Crystal record: CdGe2O2Cl2 (C2/m)

CdGe2O2Cl2 was derived from CdSn2O2Br2 (C2/m; itself a constructed crystal) by replacing Br by Cl, then replacing Sn by Ge.

Structure relaxed by r2SCAN+rVV10 in the program VASP. Also run on that structure: the hybrid HSE06 (VASP) and TASK (VASP). Relaxed separately: rev-vdW-DF2 (VASP).

Computing times, on virtual CPUs of a shared Intel Xeon server
Method | k-points | One run
r2SCAN+rVV10 (VASP) | 7×7×7 | 6.6 min on 2 CPUs
rev-vdW-DF2 (VASP) | 7×7×7 | 84 s on 4 CPUs
TASK (VASP) | 7×7×7 | 3.2 min on 2 CPUs
HSE06 (VASP) | 4×4×4 | 9.3 min on 16 CPUs
One run is the wall time to compute the 7-atom cell from scratch, at fixed geometry with those k-points, plus any analysis of its bands, orbitals and charges, which differs between methods.

TASK is a meta-GGA for band gaps, whose exchange depends strongly on the kinetic energy density, with LDA correlation.

Band gap (eV): r2SCAN+rVV10 gives 2.62, HSE06 gives 3.29, rev-vdW-DF2 gives 2.32, TASK gives 3.49
Formation energy (eV/atom): r2SCAN+rVV10 gives −1.229, rev-vdW-DF2 gives −1.211
Volume per atom (Å³): r2SCAN+rVV10 gives 19.05, rev-vdW-DF2 gives 19.34
Harmonic-mean electron mass (m_e): r2SCAN+rVV10 gives 0.589, rev-vdW-DF2 gives 0.571
Harmonic-mean hole mass (m_e): r2SCAN+rVV10 gives 1.83, rev-vdW-DF2 gives 1.88

In r2SCAN+rVV10 the gap is nearly direct; the valence edge is mainly O p and Ge s; the conduction edge is mainly Ge p.

The crystal is monoclinic (C2/m). Its primitive cell in JSON:
{"lattice_angstrom": [[0.0, -3.4994, 0.0], [-6.2643, 1.7497, 0.272], [-1.6477, 1.7497, -6.0103]], "species": ["O", "O", "Cl", "Cl", "Cd", "Ge", "Ge"], "fractional": [[0.7907, 0.6485, 0.9328], [0.2093, 0.3515, 0.0672], [0.5776, 0.8526, 0.3026], [0.4224, 0.1474, 0.6974], [0.0, 0.0, 0.0], [0.8248, 0.4371, 0.2125], [0.1752, 0.5629, 0.7875]]}

Cd has 4 Cl at 2.59 and 2 O at 2.33 Å; Ge has 3 O at 1.94 to 2.09 Å.